Relaxed structures from a DFT study of interstitial H in amorphous In-Zn oxide (In:Zn = 1:1)

They can include metastable forms and reference structures, such as a clean host or a free molecule. Learned potentials proposed many of the starting structures, and made any amorphous part.

A periodic cell (HIn36O90Zn36, charge -1), relaxed in HSE06:
163
Lattice="12.8149 0 0 0 12.8149 0 0 0 12.8149" pbc="T T T"
O 2.45 5.532 0.172
O 1.163 11.593 0.402
O 11.195 11.866 0.373
O 3.131 9.392 0.542
In 5.198 12.677 0.595
O 6.486 1.523 0.747
Zn 4.983 9.014 0.826
In 9.823 10.348 0.85
O 8.979 3.772 1.037
Zn 7.568 5.193 1.158
In 4.318 5.655 1.3
O 5.712 10.804 1.25
Zn 11.78 1.937 1.405
O 3.854 3.527 1.417
O 8.37 6.952 1.444
O 11.7 3.852 1.511
In 10.625 7.113 1.595
Zn 12.67 12.308 1.599
In 8.323 0.843 1.67
O 0.071 6.637 1.704
O 5.49 7.486 1.844
Zn 2.179 10.502 1.763
In 2.308 2.12 2.068
O 8.733 11.698 2.116
O 4.113 0.947 2.276
In 5.553 2.617 2.338
O 10.523 9.007 2.295
O 0.443 1.183 2.38
O 6.119 4.687 2.388
O 10.139 1.475 2.486
Zn 7.002 10.976 2.66
Zn 7.295 7.807 2.83
In 9.826 3.589 2.948
Zn 1.501 7.294 2.892
O 1.139 9.155 2.996
In 12.604 4.919 3.054
O 10.565 5.762 3.147
O 3.271 6.318 3.058
O 12.053 11.485 3.171
O 7.187 1.633 3.337
O 1.512 3.59 3.346
Zn 12.028 9.547 3.432
O 2.55 11.552 3.408
Zn 4.676 7.539 3.644
Zn 10.476 12.659 3.659
O 7.517 9.483 3.771
Zn 4.047 12.719 3.994
O 11.515 3.424 4.195
O 5.93 11.865 4.218
Zn 0.134 2.115 4.314
O 8.461 4.41 4.384
In 2.776 4.801 4.444
In 6.389 4.919 4.441
O 0.852 6.103 4.414
Zn 2.455 9.773 4.357
O 6.422 7.003 4.464
O 4.63 3.733 4.551
O 4.166 9.047 4.595
In 0.701 12.134 4.564
Zn 9.667 6.127 4.754
O 1.687 1.114 4.882
O 11.793 0.545 5.018
O 9.107 12.27 5.045
In 7.257 0.5 5.145
In 9.153 9.874 5.144
O 11.18 9.771 5.18
In 5.775 10.081 5.328
O 9.175 7.705 5.705
O 1.26 10.465 5.713
O 4.324 0.853 5.765
Zn 5.034 2.648 6.121
Zn 11.256 3.659 6.09
O 7.049 2.333 6.224
O 2.806 5.663 6.34
O 0.249 3.923 6.539
In 8.444 3.886 6.503
O 6.719 5.245 6.522
O 10.149 5.222 6.463
In 0.644 5.979 6.507
In 7.206 7.401 6.493
Zn 12.551 9.46 6.538
O 7.493 9.754 6.469
Zn 2.481 1.059 6.58
In 10.613 0.298 6.679
O 10.065 2.34 6.966
O 12.265 7.561 7.021
O 4.591 10.62 7.011
Zn 2.58 10.421 7.23
O 6.837 12.718 7.2
Zn 3.728 7.23 7.277
Zn 4.819 12.496 7.27
O 5.479 7.966 7.464
In 10.337 7.066 7.582
O 9.768 11.438 7.559
O 2.323 8.527 7.681
Zn 0.27 2.437 7.809
Zn 7.864 11.23 7.812
O 2.473 12.326 7.802
O 12.358 0.651 7.868
O 2.261 2.674 7.882
O 5.072 3.109 8.035
Zn 2.672 4.613 8.117
Zn 5.627 5.011 8.146
O 8.311 6.939 8.238
O 12.736 10.418 8.229
In 6.845 1.818 8.418
Zn 5.417 9.589 8.487
O 8.257 3.718 8.563
O 1.06 5.719 8.652
O 3.959 5.912 8.806
O 4.931 0.611 8.998
In 10.891 10.671 9.034
In 0.775 12.208 9.019
In 9.955 2.579 9.163
O 10.271 8.745 9.167
O 8.746 0.897 9.253
In 1.469 7.696 9.336
O 7.308 10.045 9.341
In 3.507 2.014 9.372
O 11.992 3.029 9.39
O 10.664 5.968 9.432
Zn 8.314 8.444 9.456
Zn 12.322 5.015 9.59
In 8.461 5.438 9.837
O 6.329 5.5 9.921
O 4.733 10.312 10.177
O 1.617 1.016 10.287
Zn 4.813 12.241 10.407
O 6.665 2.229 10.544
O 11.574 12.008 10.463
O 3.059 7.971 10.639
O 1.37 10.752 10.585
In 4.749 6.784 10.659
Zn 7.745 0.459 10.815
O 3.746 3.449 10.782
Zn 5.614 3.896 10.902
O 0.163 7.5 10.912
In 10.825 7.605 10.926
O 9.423 3.783 10.97
O 8.671 7.214 10.994
In 0.372 2.466 11.139
In 3.07 9.924 11.387
In 6.654 10.165 11.367
O 12.8 4.492 11.491
O 6.43 12.182 11.572
Zn 10.623 0.319 11.806
O 5.892 8.267 11.867
In 12.553 10.691 11.882
O 3.735 12.246 12.026
Zn 2.025 0.225 12.128
In 7.882 2.836 12.194
O 11.12 9.28 12.19
O 11.534 1.981 12.259
H 4.763 5.878 12.273
O 8.876 0.943 12.377
Zn 2.889 3.732 12.447
In 10.807 4.164 12.482
O 6.652 4.438 12.462
In 0.604 6.243 12.534
O 10.986 6.263 12.579
Zn 7.72 7.753 12.585
O 8.224 9.661 12.597
O 1.775 2.097 12.796

A periodic cell (HIn36O90Zn36, charge -1), relaxed in r2SCAN:
163
Lattice="12.8149 0 0 0 12.8149 0 0 0 12.8149" pbc="T T T"
O 1.879 2.101 0.038
O 8.006 9.278 0.029
O 11.14 11.898 0.318
O 1.133 11.593 0.451
O 3.013 9.258 0.581
In 9.726 10.286 0.618
In 5.182 12.564 0.595
O 6.526 1.351 0.756
Zn 7.443 5.165 0.842
Zn 4.878 8.918 0.871
O 8.829 3.73 1.011
O 0.536 6.537 1.288
O 5.588 10.687 1.315
Zn 11.835 2.073 1.403
In 4.61 5.563 1.361
O 3.841 3.518 1.529
In 8.418 0.682 1.558
O 11.479 3.983 1.603
In 11.213 7.171 1.576
O 11.224 9.207 1.599
Zn 12.568 12.356 1.578
H 8.72 6.519 1.809
Zn 2.135 10.467 1.798
O 5.579 7.486 1.91
O 8.682 11.523 2.001
In 2.334 2.048 2.167
O 4.182 0.917 2.302
In 5.657 2.566 2.29
O 0.411 1.205 2.386
O 10.229 1.335 2.403
O 6.27 4.628 2.402
O 8.99 7.166 2.494
Zn 6.958 10.902 2.628
Zn 1.601 7.25 2.789
Zn 7.26 7.87 2.946
In 9.595 3.315 2.962
O 3.367 6.25 2.976
O 1.182 9.098 3.048
In 12.654 4.856 3.122
O 12.098 11.515 3.2
O 7.503 1.751 3.269
O 1.509 3.558 3.388
Zn 12.059 9.57 3.352
O 2.563 11.544 3.427
O 11.323 6.396 3.461
Zn 4.619 7.553 3.682
Zn 10.567 12.669 3.722
O 7.473 9.548 3.897
Zn 4.079 12.696 4.017
O 11.395 3.389 4.155
O 5.987 11.941 4.197
O 8.561 4.543 4.337
Zn 0.116 2.153 4.392
O 1.068 6.087 4.389
Zn 2.428 9.762 4.432
O 4.679 3.684 4.526
In 2.848 4.788 4.459
In 6.433 4.907 4.453
Zn 9.737 6.27 4.507
O 6.334 6.996 4.518
O 4.178 9.115 4.569
In 0.746 12.172 4.563
O 1.746 1.165 4.829
In 7.363 0.541 5.091
O 11.83 0.575 5.091
O 11.194 9.715 5.089
O 9.185 12.242 5.067
In 9.161 9.898 5.28
In 5.813 10.118 5.335
O 9.163 7.718 5.703
O 4.336 0.847 5.787
O 1.245 10.517 5.791
O 7.114 2.374 6.131
Zn 5.076 2.649 6.127
Zn 11.258 3.662 6.064
O 0.282 3.88 6.436
O 10.211 5.262 6.374
O 2.86 5.629 6.402
In 8.503 3.954 6.502
O 6.7 5.193 6.541
In 0.684 5.968 6.473
In 7.172 7.376 6.476
Zn 12.465 9.546 6.53
Zn 2.481 1.075 6.561
O 7.487 9.765 6.582
In 10.623 0.28 6.772
O 10.103 2.355 7.008
O 4.625 10.661 7.023
O 12.383 7.617 7.149
Zn 4.949 12.521 7.244
O 6.953 12.742 7.173
Zn 2.635 10.508 7.258
Zn 3.678 7.205 7.389
In 10.332 7.035 7.522
O 5.448 7.935 7.477
O 9.85 11.348 7.642
Zn 0.264 2.462 7.812
O 2.452 8.653 7.805
O 12.396 0.659 7.867
O 2.251 2.67 7.882
Zn 7.914 11.241 7.894
O 2.444 12.401 7.876
O 5.132 3.013 8.049
Zn 2.607 4.598 8.207
Zn 5.621 4.956 8.178
O 8.252 6.811 8.185
In 6.926 1.793 8.397
O 12.711 10.181 8.394
Zn 5.385 9.548 8.483
O 8.254 3.671 8.563
O 1.036 5.813 8.634
O 3.961 5.834 8.843
O 5.002 0.476 9.034
O 10.156 8.639 8.961
In 0.943 8.086 9.073
In 0.712 12.186 9.081
In 10.002 2.593 9.22
O 8.815 0.854 9.262
In 3.434 1.767 9.315
Zn 8.205 8.401 9.284
In 10.825 10.556 9.289
O 12.059 3.092 9.438
O 10.617 5.909 9.433
O 7.261 10.04 9.382
Zn 12.35 5.095 9.614
In 8.397 5.41 9.829
O 6.247 5.37 10.042
O 4.673 10.124 10.223
O 1.596 0.989 10.351
Zn 4.86 12.068 10.42
O 11.708 12.151 10.414
O 6.683 2.094 10.543
O 1.342 10.682 10.609
O 3.643 3.306 10.655
In 4.476 6.597 10.743
Zn 7.77 0.303 10.788
Zn 5.537 3.687 10.764
O 2.612 7.729 10.78
O 8.496 7.259 10.89
In 10.646 7.593 10.884
O 12.764 7.677 10.869
O 9.363 3.79 11.018
In 0.527 2.622 11.189
In 2.985 9.748 11.395
In 6.607 9.9 11.421
O 0.19 4.699 11.526
O 10.719 9.699 11.463
O 6.495 11.976 11.595
Zn 10.741 0.447 11.749
O 5.639 8.02 11.895
In 12.512 10.72 11.908
O 3.726 12.175 12.006
In 1.302 6.505 12.111
Zn 2.029 0.202 12.167
In 7.803 2.763 12.193
O 8.932 0.906 12.293
O 11.61 2.147 12.264
O 3.384 5.641 12.427
Zn 3.265 3.53 12.484
In 10.817 4.304 12.471
O 6.145 4.09 12.617
O 10.589 6.369 12.622
Zn 7.54 7.353 12.595

A periodic cell (HIn36O90Zn36, charge -1), relaxed in HSE06:
163
Lattice="12.8149 0 0 0 12.8149 0 0 0 12.8149" pbc="T T T"
O 1.851 2.134 0.045
O 11.132 11.853 0.305
O 1.113 11.621 0.43
O 3.027 9.327 0.514
In 9.74 10.229 0.596
In 5.169 12.5 0.609
O 6.602 1.151 0.792
Zn 4.872 8.922 0.837
Zn 7.431 5.137 0.866
O 8.956 3.725 1.06
O 0.626 6.717 1.164
O 5.592 10.665 1.349
Zn 11.846 2.114 1.431
O 11.866 4.026 1.434
In 8.483 0.571 1.549
O 3.781 3.593 1.525
In 4.528 5.631 1.469
In 11.365 7.16 1.487
O 11.207 9.172 1.602
Zn 12.547 12.361 1.571
Zn 2.125 10.483 1.76
In 5.676 2.63 1.937
H 8.759 6.559 1.892
O 5.468 7.514 1.968
O 8.716 11.434 2.015
In 2.322 2.091 2.16
O 4.191 0.997 2.255
O 0.431 1.194 2.39
O 10.269 1.281 2.374
O 6.205 4.628 2.434
O 8.907 7.186 2.615
Zn 6.967 10.889 2.644
Zn 1.556 7.248 2.799
Zn 7.162 7.838 2.966
O 1.182 9.114 3.04
In 9.37 3.129 3.08
O 3.308 6.272 3.07
O 7.637 1.764 3.236
In 12.578 4.785 3.197
O 12.12 11.515 3.203
O 11.273 6.352 3.343
Zn 12.045 9.578 3.336
O 1.481 3.534 3.449
O 2.59 11.571 3.393
Zn 4.569 7.568 3.779
Zn 10.583 12.646 3.75
O 7.412 9.527 3.921
Zn 4.094 12.774 3.987
O 11.28 3.323 4.083
O 6.013 11.99 4.202
Zn 0.106 2.117 4.376
O 8.484 4.536 4.366
O 0.976 6.069 4.382
Zn 9.667 6.297 4.413
Zn 2.433 9.801 4.395
In 2.777 4.795 4.515
In 6.364 4.871 4.495
In 0.773 12.175 4.536
O 6.275 6.955 4.556
O 4.173 9.159 4.624
O 4.59 3.785 4.682
O 1.744 1.144 4.855
In 7.385 0.567 5.096
O 11.84 0.558 5.108
O 11.14 9.706 5.063
O 9.178 12.25 5.078
In 9.117 9.855 5.241
In 5.806 10.174 5.345
O 9.119 7.701 5.706
O 4.331 0.857 5.8
O 1.238 10.527 5.766
Zn 11.206 3.637 6.008
O 7.115 2.393 6.106
Zn 5.071 2.646 6.163
O 10.199 5.261 6.334
O 0.229 3.868 6.386
O 2.779 5.7 6.416
In 8.477 3.99 6.52
In 0.619 5.957 6.463
In 7.138 7.351 6.483
Zn 12.44 9.571 6.488
Zn 2.481 1.07 6.582
O 6.682 5.187 6.586
O 7.484 9.799 6.569
In 10.641 0.29 6.787
O 10.082 2.348 6.998
O 4.631 10.697 7.03
O 12.348 7.625 7.107
Zn 2.629 10.52 7.248
O 6.962 12.783 7.198
Zn 4.957 12.555 7.27
Zn 3.672 7.225 7.428
In 10.302 7.02 7.49
O 5.449 7.945 7.492
O 9.87 11.392 7.684
Zn 0.267 2.493 7.818
O 2.449 8.676 7.836
O 12.397 0.685 7.882
O 2.26 2.707 7.897
Zn 7.936 11.258 7.871
O 2.418 12.395 7.878
O 5.171 2.988 8.092
Zn 2.592 4.656 8.198
O 8.237 6.797 8.182
Zn 5.645 4.913 8.256
In 6.952 1.797 8.424
O 12.711 10.184 8.364
Zn 5.4 9.576 8.47
O 8.273 3.684 8.576
O 1 5.831 8.588
O 3.997 5.829 8.863
O 10.169 8.638 8.924
In 0.871 8.098 8.978
O 4.966 0.494 9.064
In 0.713 12.212 9.083
In 10.016 2.604 9.198
O 8.844 0.879 9.284
In 3.442 1.82 9.338
Zn 8.227 8.402 9.259
In 10.849 10.54 9.276
O 12.044 3.107 9.437
O 10.611 5.912 9.395
O 7.269 10.033 9.363
Zn 12.349 5.111 9.628
In 8.408 5.419 9.84
O 6.261 5.301 10.163
O 4.671 10.125 10.219
O 1.587 1.032 10.348
Zn 4.859 12.065 10.435
O 11.725 12.132 10.4
O 6.769 2.071 10.568
O 1.346 10.696 10.598
O 3.709 3.295 10.714
Zn 7.774 0.278 10.799
In 4.511 6.578 10.766
In 10.66 7.585 10.84
O 2.647 7.693 10.768
O 12.771 7.662 10.778
Zn 5.592 3.602 10.903
O 8.522 7.265 10.864
O 9.405 3.812 11.027
In 0.495 2.635 11.2
In 2.971 9.706 11.322
O 0.339 4.715 11.441
O 10.768 9.675 11.438
In 6.626 9.871 11.386
O 6.505 11.924 11.577
Zn 10.781 0.428 11.748
O 5.646 8.03 11.879
In 12.526 10.735 11.889
In 1.335 6.532 12.029
O 3.738 12.26 12.009
Zn 2.032 0.24 12.167
In 7.967 2.717 12.187
O 8.966 0.852 12.297
O 11.594 2.14 12.256
Zn 3.154 3.618 12.482
In 10.785 4.304 12.549
O 3.453 5.672 12.456
O 10.64 6.37 12.582
Zn 7.566 7.31 12.588
O 6.243 3.767 12.796
O 8.029 9.262 12.794

A periodic cell (HIn36O90Zn36, charge -1), relaxed in r2SCAN:
163
Lattice="12.8149 0 0 0 12.8149 0 0 0 12.8149" pbc="T T T"
O 1.863 2.088 0.021
O 11.104 11.823 0.321
O 1.118 11.535 0.388
O 3.043 9.242 0.61
In 5.21 12.657 0.601
O 6.485 1.559 0.809
In 9.707 10.31 0.862
O 8.963 3.778 0.998
Zn 4.908 8.917 0.962
In 4.713 5.528 1.232
O 5.654 10.723 1.225
Zn 7.675 5.223 1.279
O 0.371 6.57 1.288
Zn 11.906 1.928 1.385
O 8.42 6.992 1.361
In 10.679 7.192 1.433
O 3.866 3.521 1.471
O 11.732 3.843 1.452
Zn 12.581 12.284 1.524
In 8.36 0.825 1.666
Zn 2.159 10.512 1.759
O 5.63 7.439 1.959
O 8.588 11.646 2.068
In 2.329 2.051 2.166
O 4.157 0.893 2.31
O 0.492 1.077 2.356
O 10.206 1.476 2.422
O 10.48 9.005 2.353
In 5.547 2.58 2.53
O 6.276 4.608 2.494
Zn 1.562 7.394 2.616
O 3.204 6.295 2.673
Zn 6.902 10.905 2.695
Zn 7.459 7.832 2.842
In 9.988 3.634 2.852
In 12.707 5.01 2.889
O 1.077 9.192 2.97
O 10.633 5.864 3.07
O 11.999 11.559 3.155
O 1.531 3.628 3.321
O 7.243 1.564 3.411
Zn 12 9.615 3.42
O 2.546 11.574 3.376
Zn 10.571 0.014 3.711
Zn 4.556 7.374 3.661
O 7.492 9.466 3.864
H 7.932 2.893 4.041
Zn 4.082 12.651 4.027
O 11.612 3.55 4.143
O 8.432 3.732 4.283
In 2.885 4.897 4.267
O 0.903 6.206 4.29
O 4.156 9.058 4.348
Zn 2.422 9.783 4.344
O 5.916 11.793 4.268
O 4.631 3.567 4.441
O 7.703 6.649 4.401
In 6.03 5.321 4.48
In 0.717 12.266 4.451
Zn 0.287 2.405 4.639
Zn 9.692 6.471 4.623
O 1.789 1.212 4.829
O 9.183 12.337 5.047
O 11.873 0.703 5.076
In 7.242 0.414 5.212
O 11.28 9.978 5.186
In 9.228 10.037 5.255
In 5.754 9.93 5.363
O 1.284 10.575 5.69
O 4.36 0.812 5.791
O 9.503 7.958 5.901
Zn 11.15 3.744 6.013
Zn 5.045 2.649 6.101
O 7.027 2.275 6.273
O 10.018 5.303 6.265
O 2.825 5.613 6.26
O 0.207 3.801 6.421
In 0.675 5.902 6.384
In 7.414 7.44 6.417
In 8.361 3.912 6.452
O 6.658 5.258 6.513
Zn 12.597 9.506 6.468
O 7.536 9.79 6.515
Zn 2.508 1.063 6.564
In 10.617 0.342 6.695
O 10.084 2.396 7.004
O 5.497 8.074 7.045
O 4.584 10.637 7.001
Zn 3.76 7.207 7.135
O 12.444 7.592 7.124
Zn 2.603 10.502 7.189
Zn 4.889 12.486 7.288
O 6.886 12.679 7.268
O 9.771 11.408 7.526
In 10.415 7.056 7.603
O 2.503 8.61 7.669
Zn 0.218 2.421 7.839
O 2.208 2.678 7.873
Zn 7.859 11.183 7.916
O 2.462 12.382 7.851
O 12.327 0.608 7.952
O 5.044 3.081 8.032
Zn 2.672 4.616 8.098
Zn 5.615 4.999 8.147
O 8.302 6.906 8.218
O 0.023 10.199 8.305
Zn 5.361 9.502 8.421
In 6.851 1.811 8.452
O 8.199 3.717 8.539
O 1.068 5.736 8.538
O 3.97 5.965 8.717
O 4.977 0.546 9.049
In 1.114 7.949 9.015
In 10.925 10.622 8.979
In 0.771 12.165 9.088
In 9.948 2.618 9.194
O 10.233 8.721 9.186
O 8.732 0.91 9.304
In 3.473 1.911 9.31
O 12.017 3.083 9.44
O 10.649 5.884 9.382
Zn 8.259 8.431 9.418
O 7.181 9.979 9.357
Zn 12.406 5.09 9.611
In 8.399 5.421 9.811
O 6.227 5.493 9.976
O 4.626 10.158 10.172
O 1.638 0.969 10.33
Zn 4.737 12.124 10.409
O 11.572 11.944 10.452
O 6.631 2.264 10.625
O 1.317 10.671 10.608
O 3.699 3.405 10.682
In 4.466 6.67 10.702
O 0.022 7.479 10.715
O 2.641 7.79 10.751
Zn 7.723 0.449 10.871
Zn 5.557 3.886 10.87
O 8.566 7.201 10.934
In 10.737 7.542 10.938
O 9.336 3.782 10.992
In 0.509 2.547 11.149
In 2.981 9.793 11.435
In 6.508 10.056 11.414
O 0.264 4.615 11.485
O 6.391 12.13 11.561
Zn 10.624 0.35 11.776
O 5.685 8.083 11.927
In 12.475 10.594 11.903
In 1.261 6.457 12.14
O 3.703 12.137 12.058
Zn 2.014 0.188 12.18
O 11.613 2.002 12.218
In 7.755 2.912 12.285
O 11.082 9.134 12.344
O 8.879 0.996 12.372
In 10.875 4.151 12.396
O 3.35 5.673 12.365
Zn 3.156 3.568 12.474
O 10.734 6.18 12.507
Zn 7.603 7.643 12.541
O 8.141 9.56 12.547
O 6.332 4.608 12.634

A periodic cell (HIn36O90Zn36, charge -1), relaxed in HSE06:
163
Lattice="12.8149 0 0 0 12.8149 0 0 0 12.8149" pbc="T T T"
O 11.131 11.886 0.339
O 1.125 11.599 0.394
O 3.066 9.309 0.55
In 5.228 12.67 0.617
O 6.491 1.555 0.838
In 9.729 10.345 0.779
Zn 4.915 8.957 0.95
O 8.959 3.792 1.022
Zn 11.844 1.948 1.333
Zn 7.62 5.174 1.334
In 4.683 5.521 1.275
O 0.481 6.461 1.279
O 5.651 10.76 1.273
O 3.881 3.509 1.448
O 11.696 3.869 1.444
O 8.338 6.962 1.378
In 10.49 7.122 1.495
Zn 12.616 12.323 1.567
In 8.35 0.825 1.682
Zn 2.158 10.522 1.735
O 5.579 7.446 1.935
O 8.625 11.648 2.047
In 2.341 2.072 2.111
O 10.54 9.01 2.203
O 4.142 0.911 2.32
O 0.453 1.183 2.353
O 10.198 1.457 2.429
In 5.542 2.58 2.561
O 6.234 4.601 2.557
Zn 1.562 7.359 2.616
O 3.201 6.266 2.703
Zn 6.94 10.909 2.706
In 10 3.61 2.855
In 12.728 4.988 2.872
Zn 7.359 7.79 2.88
O 1.096 9.167 2.936
O 10.629 5.838 3.106
O 12.039 11.534 3.159
O 1.55 3.612 3.296
O 7.233 1.547 3.428
Zn 12.005 9.584 3.369
O 2.526 11.559 3.381
Zn 4.539 7.369 3.697
Zn 10.536 12.748 3.695
O 7.507 9.453 3.861
Zn 4.066 12.648 4.026
H 7.965 2.86 4.058
O 11.643 3.52 4.125
Zn 0.198 2.196 4.342
O 8.5 3.666 4.305
In 2.865 4.876 4.285
O 0.881 6.184 4.288
O 4.176 9.08 4.348
Zn 2.428 9.761 4.312
O 5.923 11.794 4.284
O 7.692 6.617 4.421
O 4.6 3.546 4.458
In 5.931 5.367 4.541
In 0.705 12.163 4.531
Zn 9.656 6.414 4.666
O 1.723 1.132 4.838
O 11.829 0.611 5.055
O 11.261 9.897 5.142
O 9.158 12.282 5.056
In 7.247 0.397 5.226
In 9.216 9.996 5.246
In 5.76 9.94 5.366
O 1.287 10.493 5.698
O 4.335 0.81 5.796
O 9.484 7.934 5.925
Zn 11.164 3.715 5.988
Zn 5.064 2.627 6.102
O 7.044 2.254 6.287
O 10.011 5.274 6.285
O 2.797 5.629 6.258
In 0.666 5.931 6.387
In 7.408 7.413 6.429
In 8.36 3.896 6.455
O 6.674 5.233 6.528
Zn 12.559 9.493 6.491
O 7.537 9.789 6.505
Zn 2.485 1.078 6.553
O 0.139 3.929 6.551
In 10.625 0.343 6.711
O 10.082 2.379 7.004
O 4.589 10.63 7.001
Zn 3.779 7.205 7.14
O 5.519 8.067 7.062
O 12.437 7.582 7.154
Zn 2.602 10.478 7.204
Zn 4.864 12.487 7.295
O 6.87 12.676 7.278
In 10.41 7.04 7.609
O 9.793 11.443 7.579
O 2.506 8.592 7.708
Zn 0.217 2.464 7.826
O 2.462 12.369 7.826
O 12.363 0.643 7.901
O 2.226 2.687 7.857
Zn 7.878 11.189 7.893
O 5.072 3.071 8.039
Zn 2.673 4.633 8.076
Zn 5.641 4.984 8.173
O 8.303 6.897 8.229
O 12.806 10.286 8.288
Zn 5.393 9.519 8.413
In 6.854 1.804 8.457
O 8.214 3.734 8.547
O 1.093 5.743 8.574
O 3.996 5.959 8.722
In 1.169 7.861 9.046
In 10.925 10.63 9.031
In 0.772 12.202 9.046
O 4.964 0.561 9.057
In 9.935 2.635 9.187
O 10.253 8.724 9.159
O 8.723 0.942 9.317
In 3.485 1.94 9.295
O 11.99 3.076 9.45
O 10.664 5.911 9.401
Zn 8.294 8.429 9.419
O 7.203 9.971 9.352
Zn 12.4 5.069 9.579
In 8.411 5.435 9.821
O 6.24 5.494 10.008
O 4.641 10.182 10.175
O 1.633 1.01 10.299
O 11.578 12.019 10.432
Zn 4.766 12.146 10.432
O 6.662 2.273 10.645
O 1.354 10.76 10.615
O 3.722 3.406 10.675
In 4.483 6.657 10.707
O 0.062 7.484 10.748
O 2.674 7.779 10.744
Zn 7.719 0.478 10.896
Zn 5.577 3.877 10.897
O 8.602 7.205 10.947
In 10.776 7.578 10.931
O 9.347 3.818 11.009
In 0.489 2.548 11.134
In 2.981 9.78 11.377
In 6.526 10.054 11.385
O 0.245 4.608 11.473
O 6.42 12.111 11.572
Zn 10.619 0.386 11.779
O 5.691 8.099 11.891
In 12.503 10.711 11.882
Zn 2.033 0.21 12.132
In 1.27 6.418 12.146
O 11.034 9.32 12.118
O 3.743 12.236 12.07
O 11.595 2.046 12.194
In 7.779 2.928 12.302
O 8.876 1.018 12.396
In 10.895 4.215 12.378
O 3.369 5.676 12.363
Zn 3.163 3.575 12.456
O 10.78 6.248 12.535
Zn 7.588 7.643 12.528
O 8.108 9.562 12.581
O 6.33 4.585 12.665
O 1.849 2.111 12.811

A periodic cell (In36O90Zn36), relaxed in r2SCAN:
162
Lattice="12.8149 0 0 0 12.8149 0 0 0 12.8149" pbc="T T T"
O 1.859 2.066 0.011
O 1.126 11.552 0.432
O 11.129 11.887 0.355
O 3.002 9.222 0.578
In 5.194 12.634 0.585
O 6.459 1.527 0.757
In 9.702 10.359 0.797
Zn 4.879 8.936 0.868
O 8.91 3.718 1.058
Zn 7.616 5.151 1.226
In 4.647 5.511 1.288
O 0.654 6.386 1.322
O 5.586 10.72 1.27
Zn 11.812 1.907 1.363
O 3.852 3.491 1.477
O 11.641 3.818 1.49
O 8.3 6.931 1.467
In 10.449 7.165 1.536
Zn 12.596 12.284 1.591
In 8.345 0.841 1.65
O 5.555 7.43 1.82
Zn 2.153 10.463 1.774
In 2.311 2.019 2.131
O 8.614 11.665 2.058
O 4.132 0.873 2.305
O 10.509 9.049 2.257
O 0.423 1.131 2.392
O 10.18 1.444 2.473
In 5.549 2.532 2.455
O 6.228 4.582 2.476
Zn 6.92 10.928 2.643
Zn 1.652 7.285 2.718
In 9.877 3.572 2.935
In 12.707 4.962 2.86
Zn 7.294 7.809 2.866
O 3.374 6.218 2.95
O 1.12 9.097 2.997
O 10.71 5.861 3.097
O 12.031 11.469 3.193
O 1.519 3.568 3.314
O 7.247 1.597 3.356
Zn 12.031 9.519 3.407
O 2.545 11.516 3.403
Zn 4.673 7.476 3.635
Zn 10.537 12.711 3.69
O 7.503 9.47 3.793
Zn 4.071 12.633 4.018
O 11.565 3.496 4.163
O 5.938 11.82 4.234
O 0.894 6.13 4.311
Zn 0.195 2.221 4.394
O 8.556 4.452 4.396
In 2.812 4.778 4.395
Zn 2.417 9.73 4.38
O 4.661 3.644 4.527
In 6.436 4.868 4.51
O 6.416 6.968 4.47
O 4.153 9.032 4.504
In 0.724 12.181 4.513
Zn 9.791 6.129 4.732
O 1.766 1.152 4.817
O 9.171 12.241 5.041
In 7.297 0.46 5.145
O 11.841 0.608 5.051
O 11.206 9.713 5.164
In 9.172 9.877 5.156
In 5.778 9.998 5.335
O 9.223 7.68 5.707
O 1.254 10.51 5.73
O 4.356 0.809 5.776
Zn 5.068 2.606 6.129
Zn 11.293 3.615 6.067
O 7.096 2.329 6.201
O 2.811 5.639 6.305
In 0.626 5.923 6.412
Zn 2.498 1.05 6.548
O 0.319 3.823 6.451
In 8.516 3.878 6.519
O 10.258 5.229 6.465
In 7.228 7.377 6.48
Zn 12.54 9.507 6.513
O 7.521 9.721 6.495
O 6.746 5.207 6.568
In 10.617 0.278 6.698
O 10.108 2.338 7.006
O 4.613 10.627 7.004
O 12.374 7.596 7.149
Zn 2.625 10.482 7.204
O 6.923 12.7 7.206
Zn 3.692 7.191 7.278
O 5.441 7.97 7.344
Zn 4.921 12.482 7.262
In 10.356 7.061 7.604
O 9.793 11.373 7.561
O 2.447 8.615 7.717
Zn 0.268 2.401 7.818
O 2.467 12.363 7.834
O 12.356 0.604 7.905
O 2.256 2.651 7.87
Zn 7.873 11.171 7.852
O 5.111 3.032 8.043
Zn 2.604 4.596 8.114
Zn 5.616 4.962 8.161
O 8.292 6.894 8.235
O 12.789 10.189 8.349
In 6.902 1.794 8.431
Zn 5.352 9.516 8.472
O 8.264 3.686 8.581
O 1.038 5.769 8.568
O 3.946 5.853 8.772
O 5.013 0.511 9.031
In 1.042 7.975 9.051
In 10.886 10.611 9.078
In 0.766 12.164 9.066
In 9.989 2.579 9.235
O 10.201 8.7 9.152
O 8.762 0.881 9.308
In 3.508 1.874 9.306
O 12.042 3.071 9.416
Zn 8.235 8.412 9.435
O 7.218 10.004 9.351
O 10.637 5.917 9.452
Zn 12.372 5.077 9.597
In 8.42 5.418 9.84
O 6.25 5.465 9.98
O 4.633 10.166 10.189
O 1.641 0.97 10.312
O 11.594 12.012 10.446
Zn 4.753 12.122 10.412
O 6.664 2.235 10.602
O 1.334 10.721 10.621
O 3.723 3.354 10.689
In 4.48 6.633 10.7
O 2.651 7.756 10.745
O 0.024 7.542 10.801
Zn 7.724 0.425 10.863
Zn 5.574 3.849 10.855
O 9.375 3.796 11.034
O 8.551 7.205 10.988
In 10.73 7.561 10.959
In 0.515 2.545 11.141
In 2.971 9.766 11.404
In 6.533 10.038 11.388
O 0.234 4.618 11.483
O 6.406 12.102 11.572
Zn 10.636 0.375 11.769
O 5.676 8.078 11.868
In 12.493 10.669 11.911
O 3.702 12.135 12.042
Zn 2.008 0.164 12.147
In 1.303 6.445 12.137
O 10.954 9.331 12.12
O 11.611 2.029 12.204
In 7.782 2.89 12.258
O 8.884 0.981 12.366
In 10.923 4.208 12.409
O 3.382 5.64 12.375
Zn 3.177 3.534 12.469
O 6.33 4.548 12.622
O 10.77 6.251 12.595
Zn 7.538 7.613 12.58
O 8.04 9.525 12.687
